Relaxed structures from a DFT study of F2 adsorbed on Si(111), with one H on each top Si atom

They can include metastable forms and reference structures, such as a clean host or a free molecule. Learned potentials proposed many of the starting structures, and made any amorphous part.

A slab (F2H18Si54), relaxed in r2SCAN+rVV10 with the first 27 atoms held:
74
Lattice="11.531 0 0 -5.7655 9.9862 0 0 0 27" pbc="T T F"
H 1.922 1.11 5
H 5.766 1.11 5
H 9.609 1.11 5
H 0 4.438 5
H 3.844 4.438 5
H 7.687 4.438 5
H -1.922 7.767 5
H 1.922 7.767 5
H 5.766 7.767 5
Si 1.922 1.11 6.496
Si 5.766 1.11 6.496
Si 9.609 1.11 6.496
Si 0 4.438 6.496
Si 3.844 4.438 6.496
Si 7.687 4.438 6.496
Si -1.922 7.767 6.496
Si 1.922 7.767 6.496
Si 5.766 7.767 6.496
Si 0 0 7.28
Si 3.844 0 7.28
Si 7.687 0 7.28
Si -1.922 3.329 7.28
Si 1.922 3.329 7.28
Si 5.766 3.329 7.28
Si -3.844 6.657 7.28
Si 0 6.657 7.28
Si 3.844 6.657 7.28
Si 0.016 0.008 9.624
Si 3.838 0.005 9.624
Si 7.671 0.018 9.626
Si 1.922 3.322 9.624
Si 5.77 3.331 9.629
Si -1.922 3.435 9.641
Si -3.749 6.603 9.641
Si -0.102 6.599 9.639
Si 3.852 6.632 9.626
Si -0.029 2.24 10.376
Si 3.85 2.223 10.418
Si 7.718 2.244 10.386
Si 1.886 5.561 10.354
Si 5.805 5.561 10.387
Si -3.838 8.84 10.375
Si -0.006 8.839 10.354
Si 3.831 8.867 10.356
Si -1.924 5.545 10.755
Si 0.023 2.238 12.715
Si 7.696 2.238 12.729
Si 1.912 5.445 12.692
Si 5.789 5.543 12.73
Si -3.814 8.887 12.714
Si -0.095 8.919 12.691
Si 4.117 9.031 12.673
Si 3.855 2.226 12.773
H 2.902 8.333 13.44
Si 1.922 1.109 13.507
Si 5.794 1.122 13.522
Si 9.634 1.192 13.531
Si 3.869 4.457 13.522
Si 5.854 7.744 13.533
Si 1.517 7.534 13.587
Si 0.092 4.356 13.678
Si 7.586 4.378 13.681
Si -1.947 7.883 13.678
Si -1.922 5.546 13.941
H 1.887 1.087 15
H 5.811 1.074 15.014
H 9.66 1.112 15.022
H 3.837 4.495 15.014
H 5.8 7.808 15.023
H 0.568 4.106 15.078
H 7.132 4.113 15.086
H -1.923 8.423 15.077
F 1.494 7.518 15.186
F -1.913 5.553 15.592

A slab (H18Si54), relaxed in r2SCAN+rVV10 with the first 27 atoms held:
72
Lattice="11.531 0 0 -5.7655 9.9862 0 0 0 27" pbc="T T F"
H 1.922 1.11 5
H 5.766 1.11 5
H 9.609 1.11 5
H 0 4.438 5
H 3.844 4.438 5
H 7.687 4.438 5
H -1.922 7.767 5
H 1.922 7.767 5
H 5.766 7.767 5
Si 1.922 1.11 6.496
Si 5.766 1.11 6.496
Si 9.609 1.11 6.496
Si 0 4.438 6.496
Si 3.844 4.438 6.496
Si 7.687 4.438 6.496
Si -1.922 7.767 6.496
Si 1.922 7.767 6.496
Si 5.766 7.767 6.496
Si 0 0 7.28
Si 3.844 0 7.28
Si 7.687 0 7.28
Si -1.922 3.329 7.28
Si 1.922 3.329 7.28
Si 5.766 3.329 7.28
Si -3.844 6.657 7.28
Si 0 6.657 7.28
Si 3.844 6.657 7.28
Si 0.005 0.003 9.644
Si 3.84 0.002 9.644
Si 7.688 0 9.63
Si 1.922 3.323 9.644
Si 5.78 3.337 9.613
Si 9.595 3.337 9.613
Si 7.687 6.641 9.613
Si 0.001 6.657 9.63
Si 3.844 6.657 9.63
Si -0.04 2.242 10.422
Si 3.884 2.242 10.423
Si 7.688 2.22 10.411
Si -1.922 5.547 10.411
Si 1.923 5.545 10.412
Si 5.768 5.546 10.411
Si -3.843 8.83 10.423
Si -0.001 8.877 10.412
Si 3.846 8.877 10.412
H 1.926 1.108 11.362
Si 7.688 2.22 12.765
Si -0.09 2.271 12.786
Si 3.936 2.27 12.786
Si -1.922 5.547 12.765
Si 1.923 5.548 12.765
Si 5.768 5.547 12.766
Si -3.842 8.772 12.786
Si 0.003 8.875 12.764
Si 3.844 8.876 12.765
Si 1.923 1.109 12.868
Si 7.689 4.437 13.534
Si 1.924 7.766 13.529
Si 5.796 1.097 13.558
Si 9.582 1.098 13.558
Si -0.004 4.467 13.558
Si 3.85 4.467 13.559
Si -1.896 7.747 13.558
Si 5.744 7.748 13.559
H 7.69 4.437 15.029
H 1.924 7.766 15.025
H 5.818 1.085 15.053
H 9.561 1.086 15.053
H -0.004 4.491 15.053
H 3.85 4.491 15.055
H -1.875 7.735 15.053
H 5.723 7.736 15.054
